Relaxed point defects in LiMg2Al9Te4Sb8 (I222)

Each is one defect in a periodic cell, named by the atoms that it adds and removes. Nearby atoms may have rearranged, and its site needn't be the most stable one. Unless it was free, the lattice is the bulk crystal's, which may come from another functional.

Al in place of one Mg atom (Al46Li5Mg9Sb40Te20, charge +1), relaxed in r2SCAN+rVV10:
120
Lattice="6.1471 -9.432 9.2792 6.1471 9.432 9.2792 -12.2943 0 12.3723" pbc="T T T"
Mg -3.046 0.009 3.078
Te 1.534 -1.601 4.565
Te -1.459 1.686 4.655
Al 3.141 -3.151 6.166
Li 0.013 0.009 6.183
Al 3.07 3.15 6.204
Sb 1.552 -4.71 7.644
Te -1.435 -1.689 7.722
Sb 4.609 -1.58 7.707
Sb -4.612 1.571 7.68
Te 1.438 1.694 7.74
Sb 4.583 4.676 7.777
Al 3.032 -6.251 9.245
Al -0.001 -3.304 9.283
Al 6.157 -3.089 9.298
Mg -3.035 -0.002 9.287
Mg 3.026 0.009 9.302
Al 6.132 3.079 9.275
Al -0.007 3.321 9.286
Al 3.016 6.257 9.278
Sb 4.618 -4.727 10.759
Te 1.465 -1.718 10.838
Te -1.441 1.696 10.83
Te 4.686 7.738 10.794
Sb -1.558 -4.725 10.898
Sb -4.633 -1.581 10.895
Sb -7.689 1.582 10.857
Sb 4.612 1.592 10.892
Sb 1.555 4.745 10.897
Al -3.102 3.176 12.336
Al 6.148 6.157 12.338
Al -0.005 -6.343 12.373
Al 6.151 -6.153 12.408
Al -3.114 -3.155 12.398
Al 3.132 -3.185 12.358
Li -12.275 -0.007 12.38
Al -6.138 0.05 12.361
Li 0.024 0.006 12.375
Al 6.149 0.004 12.38
Al 3.131 3.199 12.398
Al -0.002 6.367 12.367
Sb -1.553 4.743 13.84
Sb 1.554 -4.737 13.851
Te -1.443 -1.689 13.911
Sb 4.609 -1.578 13.865
Sb -7.695 -1.536 13.88
Sb -4.588 1.585 13.864
Sb 7.69 1.587 13.872
Te 1.465 1.728 13.913
Sb -4.608 -4.675 13.988
Sb 7.699 -4.691 13.986
Te -10.761 1.603 13.996
Sb 4.619 4.741 13.994
Sb 1.532 7.866 13.97
Al -6.143 3.081 15.428
Al -3.043 6.261 15.429
Al -3.041 -6.251 15.488
Al 3.023 -6.265 15.452
Al 0.004 -3.3 15.464
Al -6.145 -3.079 15.501
Al 6.138 -3.072 15.47
Al -9.164 0.001 15.466
Mg -3.014 0.005 15.477
Mg 3.028 0.009 15.465
Mg 9.275 0.007 15.474
Al 6.148 3.092 15.462
Al 0.003 3.326 15.463
Al 3.028 6.286 15.489
Sb -7.709 -4.702 16.943
Sb 4.588 -4.694 16.94
Sb -4.606 4.687 16.935
Sb -1.549 7.846 16.948
Te 1.446 -1.692 17.018
Sb -7.692 1.538 17.05
Te -1.445 1.722 17.027
Te 10.866 1.704 17.037
Sb -1.551 -4.731 17.078
Sb -4.587 -1.595 17.077
Sb 7.682 -1.571 17.058
Sb 4.609 1.594 17.061
Sb 1.558 4.748 17.084
Al 0.009 -6.344 18.545
Al 3.115 -3.155 18.533
Al -3.117 3.183 18.541
Al -6.161 6.115 18.543
Al -6.144 -6.125 18.563
Al -3.098 -3.187 18.603
Al -6.136 -0.047 18.57
Li 0.002 0.009 18.561
Al 6.143 0.01 18.553
Al 3.115 3.177 18.581
Al -0.007 6.36 18.55
Sb 1.556 -4.733 20.027
Sb 4.605 -1.567 20.048
Sb -4.632 1.594 20.03
Sb 7.678 1.601 20.037
Te -1.445 -1.698 20.102
Te 1.442 1.717 20.102
Sb -1.562 4.766 20.051
Te -4.716 7.735 20.092
Sb -4.593 -4.716 20.198
Al 0.008 -3.306 21.645
Mg -3.044 0.005 21.633
Al -3.077 6.284 21.628
Al -3.004 -6.279 21.677
Mg 3.023 0.008 21.651
Al -0.006 3.32 21.65
Sb -4.6 4.698 23.126
Te 1.439 -1.698 23.203
Sb 4.597 1.594 23.25
Te -1.46 1.706 23.188
Sb -1.558 -4.727 23.267
Sb -4.608 -1.571 23.252
Li -0.007 0.007 24.736
Al 6.133 0.008 24.74
Al -3.12 3.162 24.717
Al -3.117 -3.156 24.766
Te -1.448 -1.697 26.282
Te 1.438 1.709 26.279
Mg 3.022 -0.001 27.817

One Li vacancy (Al45Li4Mg10Sb40Te20, charge -1), relaxed in r2SCAN+rVV10:
119
Lattice="6.1471 -9.432 9.2792 6.1471 9.432 9.2792 -12.2943 0 12.3723" pbc="T T T"
Te 1.449 -1.701 4.624
Te -1.444 1.698 4.625
Al 3.106 -3.163 6.149
Li 0.006 -0.001 6.174
Al 3.131 3.175 6.208
Sb 1.575 -4.75 7.662
Te -1.438 -1.707 7.729
Sb 4.608 -1.585 7.675
Sb -4.607 1.581 7.678
Te 1.455 1.702 7.727
Sb 4.601 4.708 7.803
Al 3.086 -6.308 9.216
Al 0.015 -3.324 9.273
Mg -3.026 -0.004 9.279
Mg 3.038 0 9.282
Al 0.017 3.32 9.279
Al 3.09 6.306 9.338
Te 4.809 7.808 10.721
Sb 4.6 -4.714 10.753
Te 1.454 -1.709 10.833
Te -1.44 1.707 10.828
Sb -1.548 -4.739 10.896
Sb -4.612 -1.58 10.882
Sb -7.702 1.577 10.886
Sb 4.619 1.578 10.886
Sb 1.575 4.748 10.893
Al 6.196 -6.161 12.329
Al 3.131 -3.18 12.344
Al 6.107 6.162 12.326
Mg 3.172 9.39 12.315
Al 0.012 -6.365 12.363
Al -3.118 -3.174 12.392
Al -6.164 -0.004 12.378
Li 0.003 -0.005 12.372
Al 6.16 -0.002 12.382
Al -3.115 3.165 12.352
Al 3.123 3.172 12.396
Al 0.012 6.352 12.372
Sb 1.56 -4.743 13.845
Te -10.953 1.626 13.81
Sb -1.553 4.739 13.847
Te -1.446 -1.71 13.914
Sb -7.706 -1.586 13.865
Sb 4.616 -1.588 13.868
Sb -4.613 1.58 13.864
Sb 7.706 1.567 13.881
Te 1.452 1.7 13.915
Sb -4.594 -4.701 13.993
Sb 7.706 -4.709 13.981
Sb 4.603 4.706 13.982
Sb 1.553 7.866 13.96
Al 3.046 -6.279 15.432
Mg -9.319 0.043 15.407
Al -3.044 -6.278 15.498
Al 0.002 -3.325 15.465
Al -6.165 -3.084 15.463
Al 6.167 -3.084 15.466
Mg -3.034 -0.004 15.464
Mg 3.038 -0.004 15.467
Mg 9.322 0.04 15.523
Al -6.151 3.085 15.471
Al 6.157 3.085 15.458
Al 0.003 3.311 15.464
Al -3.03 6.266 15.451
Al 3.036 6.266 15.478
Al 0.002 9.429 15.464
Sb -7.702 -4.709 16.949
Sb 4.598 -4.7 16.936
Sb -4.596 4.704 16.947
Te 1.451 -1.711 17.015
Sb -7.701 1.569 17.048
Te -1.445 1.699 17.013
Sb -1.548 7.866 16.969
Sb -1.557 -4.742 17.085
Sb -4.613 -1.588 17.062
Sb 7.707 -1.586 17.065
Sb 4.618 1.58 17.064
Te 10.956 1.624 17.119
Sb 1.557 4.739 17.082
Al 3.122 -3.174 18.538
Al -6.157 -0.001 18.548
Al -3.116 3.17 18.534
Al -0.01 -6.366 18.566
Al -6.193 -6.162 18.601
Al -3.128 -3.179 18.586
Li 0.002 -0.006 18.558
Al 6.167 -0.003 18.553
Al 3.119 3.165 18.577
Al -6.1 6.16 18.602
Al -0.007 6.352 18.557
Mg -3.168 9.391 18.614
Sb 1.552 -4.74 20.032
Sb 4.615 -1.58 20.048
Sb -4.614 1.578 20.043
Sb 7.706 1.578 20.044
Sb -1.57 4.747 20.037
Te -1.45 -1.708 20.098
Te 1.444 1.706 20.101
Sb -4.596 -4.715 20.176
Te -4.803 7.807 20.208
Al -6.146 -3.091 21.65
Mg -3.035 -0.001 21.65
Al -3.086 6.305 21.591
Al -3.081 -6.307 21.714
Al -0.01 -3.324 21.655
Mg 3.03 -0.004 21.652
Al -6.145 3.09 21.651
Al -0.013 3.319 21.651
Sb -4.596 4.707 23.128
Te 1.443 -1.707 23.202
Te -1.451 1.702 23.203
Sb -1.569 -4.749 23.267
Sb -4.605 -1.588 23.255
Sb 4.61 1.581 23.252
Al -3.126 3.174 24.723
Al -3.101 -3.164 24.782
Li -0.002 -0.002 24.757
Te -1.443 -1.702 26.307
Te 1.447 1.697 26.305

Li in place of one Mg atom (Al45Li6Mg9Sb40Te20, charge -1), relaxed in r2SCAN+rVV10:
120
Lattice="6.1471 -9.432 9.2792 6.1471 9.432 9.2792 -12.2943 0 12.3723" pbc="T T T"
Mg -3.01 -0.004 3.092
Te 1.481 -1.68 4.613
Te -1.436 1.71 4.636
Al 3.09 -3.14 6.134
Li 0.019 -0.013 6.164
Al 3.16 3.137 6.163
Sb 1.572 -4.74 7.657
Te -1.443 -1.693 7.731
Sb 4.609 -1.581 7.663
Sb -4.609 1.585 7.675
Te 1.456 1.708 7.714
Sb 4.591 4.687 7.795
Al 3.044 -6.262 9.26
Al 0.008 -3.316 9.268
Mg -3.038 -0.002 9.285
Mg 3.036 0.003 9.264
Al 0.012 3.305 9.269
Al 3.052 6.263 9.302
Sb 4.599 -4.687 10.758
Te 1.447 -1.697 10.823
Te -1.443 1.702 10.825
Te 4.715 7.721 10.826
Sb -1.551 -4.731 10.894
Sb -4.622 -1.571 10.895
Sb -7.685 1.585 10.895
Sb 4.614 1.582 10.877
Sb 1.559 4.736 10.891
Al 6.183 -6.133 12.337
Al 3.117 -3.165 12.342
Al 0.004 -6.352 12.37
Al -3.123 -3.168 12.393
Li -12.264 0.019 12.403
Al -6.189 -0.029 12.414
Li 0 -0.003 12.372
Al 6.153 -0.001 12.37
Al -3.121 3.154 12.356
Al 3.118 3.166 12.394
Al 6.185 6.136 12.403
Al 0.003 6.346 12.372
Sb 1.561 -4.738 13.846
Sb -1.558 4.733 13.848
Te -1.449 -1.705 13.916
Sb 4.614 -1.584 13.864
Sb -4.623 1.581 13.865
Sb 7.688 1.582 13.866
Te 1.448 1.698 13.918
Sb -4.606 -4.681 13.998
Sb 7.708 -4.7 13.989
Sb -7.767 -1.5 13.951
Te -10.806 1.683 13.952
Sb 4.595 4.693 13.981
Sb 1.542 7.851 13.972
Al 3.044 -6.27 15.437
Al -6.187 -3.039 15.441
Al -3.04 6.257 15.447
Al -3.041 -6.256 15.487
Al -0.003 -3.322 15.464
Al 6.161 -3.085 15.46
Li -9.364 -0.005 15.468
Mg -3.042 0.001 15.466
Mg 3.034 -0.006 15.467
Mg 9.271 0 15.47
Al -6.184 3.046 15.494
Al 6.149 3.085 15.468
Al -0.001 3.309 15.468
Al 3.045 6.265 15.486
Al -0.001 9.429 15.467
Sb -7.698 -4.689 16.947
Sb 4.597 -4.694 16.94
Sb -4.6 4.683 16.935
Te 1.447 -1.709 17.015
Sb -7.765 1.499 16.977
Te -1.45 1.701 17.02
Te 10.854 1.696 17.022
Sb -1.543 7.848 16.96
Sb -1.559 -4.736 17.087
Sb -4.623 -1.576 17.065
Sb 7.691 -1.586 17.071
Sb 4.612 1.577 17.07
Sb 1.554 4.742 17.08
Al 3.115 -3.177 18.537
Al -6.189 0.031 18.517
Al -3.118 3.173 18.546
Al -0.009 -6.359 18.565
Al -6.148 -6.111 18.563
Al -3.13 -3.158 18.573
Li -0.001 -0.006 18.559
Al 6.153 -0.005 18.561
Al 3.115 3.17 18.58
Al -6.135 6.116 18.568
Al -0.002 6.352 18.57
Sb 1.556 -4.744 20.034
Sb 4.61 -1.587 20.049
Sb -4.623 1.573 20.035
Sb -1.564 4.746 20.047
Te -1.45 -1.705 20.101
Sb 7.693 1.578 20.053
Te 1.449 1.699 20.102
Te -4.698 7.727 20.119
Sb -4.583 -4.695 20.177
Al -6.151 -3.073 21.636
Mg -3.039 0.005 21.641
Al -6.136 3.087 21.648
Al -3.059 -6.283 21.702
Al -0.006 -3.321 21.651
Mg 3.034 -0.004 21.654
Al 0.001 3.319 21.652
Al -2.998 6.303 21.672
Sb -4.588 4.699 23.125
Te 1.447 -1.705 23.198
Sb -4.606 -1.583 23.249
Te -1.446 1.699 23.198
Sb -1.55 -4.742 23.265
Sb 4.609 1.586 23.256
Li 0.004 -0.002 24.745
Al -3.109 3.178 24.725
Al -3.108 -3.173 24.764
Te -1.439 -1.704 26.292
Te 1.449 1.702 26.292
Mg 3.031 0.002 27.855

Mg in place of one Al atom (Al44Li5Mg11Sb40Te20, charge -1), relaxed in r2SCAN+rVV10:
120
Lattice="6.1471 -9.432 9.2792 6.1471 9.432 9.2792 -12.2943 0 12.3723" pbc="T T T"
Mg -3.032 -0.012 3.089
Te 1.448 -1.711 4.642
Te -1.446 1.689 4.642
Al 3.124 -3.177 6.158
Li 0.004 -0.013 6.187
Al 3.121 3.16 6.212
Sb 1.557 -4.737 7.659
Te -1.443 -1.71 7.731
Sb 4.61 -1.587 7.676
Sb -4.608 1.573 7.679
Te 1.451 1.69 7.733
Sb 4.607 4.677 7.811
Li 6.139 -9.428 9.29
Al 3.026 -6.277 9.25
Al -0.008 -3.332 9.285
Al 6.136 -3.098 9.277
Mg -3.039 -0.018 9.286
Mg 3.039 -0.01 9.286
Al 0.002 3.306 9.281
Al 3.042 6.251 9.298
Sb 4.58 -4.711 10.754
Te 1.449 -1.714 10.828
Te -1.451 1.697 10.828
Te 4.704 7.716 10.825
Sb -1.573 -4.742 10.893
Sb -4.606 -1.603 10.883
Sb -7.679 1.567 10.886
Sb 4.619 1.57 10.888
Sb 1.569 4.72 10.898
Al -0.013 -6.356 12.36
Al 6.148 -6.129 12.37
Al -3.117 -3.177 12.439
Al 3.111 -3.179 12.354
Al -6.145 -0.026 12.375
Li 0.017 0.006 12.366
Al 6.151 -0.01 12.386
Al -3.108 3.167 12.363
Al 3.128 3.157 12.401
Al 6.163 6.097 12.364
Al 0.015 6.335 12.374
Sb 1.549 -4.751 13.844
Te -1.417 -1.685 13.914
Sb -7.684 -1.607 13.863
Sb 4.601 -1.59 13.869
Sb -4.611 1.57 13.862
Sb 7.663 1.588 13.882
Te -10.834 1.696 13.92
Te 1.452 1.705 13.922
Sb -1.549 4.739 13.86
Sb -4.571 -4.696 14.012
Sb 7.705 -4.704 13.987
Sb 4.596 4.697 13.991
Sb 1.541 7.843 13.976
Al 3.031 -6.274 15.442
Al -3.04 6.277 15.44
Al -3.016 -6.217 15.494
Al 0.002 -3.318 15.467
Al -6.11 -3.096 15.461
Al 6.149 -3.086 15.465
Mg -9.247 -0.02 15.463
Mg -3.029 -0.007 15.472
Mg 3.036 0.004 15.475
Mg 9.262 0.004 15.46
Al -6.158 3.077 15.451
Al 6.148 3.078 15.467
Al 0.003 3.314 15.482
Al 3.029 6.255 15.494
Sb -7.706 -4.698 16.929
Sb 4.589 -4.701 16.943
Sb -4.616 4.694 16.911
Sb -1.527 7.861 16.941
Te 1.456 -1.716 17.005
Te -1.47 1.713 17.011
Te 10.85 1.702 17.012
Sb -1.524 -4.741 17.112
Sb -4.616 -1.574 17.085
Sb 7.697 -1.592 17.064
Sb -7.681 1.573 17.069
Sb 4.631 1.589 17.054
Sb 1.559 4.736 17.093
Al -6.146 -6.12 18.541
Al 3.12 -3.163 18.541
Li -0.019 -0.017 18.517
Al 6.148 -0.009 18.547
Al -3.122 3.216 18.528
Al 0.016 -6.357 18.576
Al -3.102 -3.158 18.582
Al -6.135 0.009 18.577
Al 3.111 3.127 18.579
Al -6.143 6.11 18.559
Al -0.034 6.339 18.565
Sb 1.568 -4.736 20.046
Sb -4.595 1.596 20.047
Te 1.516 1.578 19.983
Sb 7.682 1.571 20.046
Sb -1.572 4.736 20.013
Te -1.453 -1.689 20.113
Sb 4.641 -1.605 20.055
Te -4.726 7.746 20.11
Sb -4.594 -4.696 20.164
Mg 3.056 0.005 21.619
Al -3.024 6.254 21.584
Al -3.032 -6.264 21.662
Al 0.003 -3.299 21.65
Mg -3.048 0.002 21.684
Al -6.125 3.072 21.666
Mg 0.001 3.179 21.656
Sb -4.562 4.685 23.131
Te 1.459 -1.689 23.187
Sb -4.636 -1.606 23.249
Sb -1.561 -4.734 23.258
Te -1.508 1.57 23.324
Sb 4.605 1.595 23.256
Al 6.142 0.009 24.728
Al -3.106 3.118 24.727
Al -3.116 -3.166 24.764
Li 0.028 -0.033 24.798
Te -1.453 -1.72 26.304
Te 1.475 1.714 26.293
Mg 3.032 -0.005 27.834
